Relaxed surfaces of VPt3 (I4/mmm)

Miller indices refer to the conventional cell with roughly a = 3.9 Å, c = 7.8 Å. A slab's termination, or an adsorbate's site, needn't be the most stable one. Unless it was free, the lattice is the bulk crystal's, which may come from another functional.

A (111) slab (48 Pt and 16 V atoms), relaxed in r2SCAN:
64
Lattice="5.4578 0 0 0 16.7375 0 0 0 26.1786" pbc="T T F"
Pt 0 13.143 7.404
V 2.729 13.167 7.502
Pt 1.339 15.376 8.015
Pt 4.119 15.376 8.015
Pt 0 0.952 8.583
V 2.729 0.852 8.757
Pt 1.351 11.673 9.186
Pt 4.107 11.673 9.186
Pt 1.335 3.164 9.27
Pt 4.122 3.164 9.27
Pt 0 5.512 9.791
V 0 13.907 9.852
V 2.729 5.439 9.972
Pt 2.729 13.952 9.99
Pt 1.343 7.738 10.457
Pt 4.115 7.738 10.457
Pt 1.358 16.232 10.618
Pt 4.1 16.232 10.618
Pt 0 10.086 10.943
V 0 1.798 11.102
V 2.729 10.153 11.055
Pt 2.729 1.8 11.228
Pt 1.361 4.082 11.845
Pt 4.097 4.082 11.845
Pt 1.35 12.433 11.813
Pt 4.108 12.433 11.813
V 0 6.42 12.307
Pt 2.729 6.444 12.432
Pt 0 14.771 12.47
V 2.729 14.811 12.544
Pt 1.36 8.762 13.003
Pt 4.098 8.762 13.003
Pt 1.369 0.326 13.176
Pt 4.089 0.326 13.176
V 0 11.015 13.635
Pt 0 2.645 13.748
Pt 2.729 11.055 13.709
V 2.729 2.669 13.871
Pt 1.368 5.007 14.334
Pt 4.09 5.007 14.334
Pt 1.379 13.393 14.366
Pt 4.079 13.393 14.366
Pt 0 7.289 14.951
V 2.729 7.291 15.076
V 0 15.673 15.125
Pt 2.729 15.74 15.236
Pt 1.371 9.594 15.561
Pt 4.087 9.594 15.561
Pt 1.386 1.351 15.722
Pt 4.072 1.351 15.722
V 0 3.649 16.207
Pt 0 11.874 16.19
V 2.729 11.919 16.328
Pt 2.729 3.577 16.388
Pt 1.393 5.925 16.909
Pt 4.064 5.925 16.909
Pt 1.378 14.154 16.993
Pt 4.079 14.154 16.993
V 0 8.237 17.422
Pt 2.729 8.137 17.596
Pt 1.39 10.449 18.164
Pt 4.068 10.449 18.164
V 0 12.659 18.677
Pt 2.729 12.683 18.775
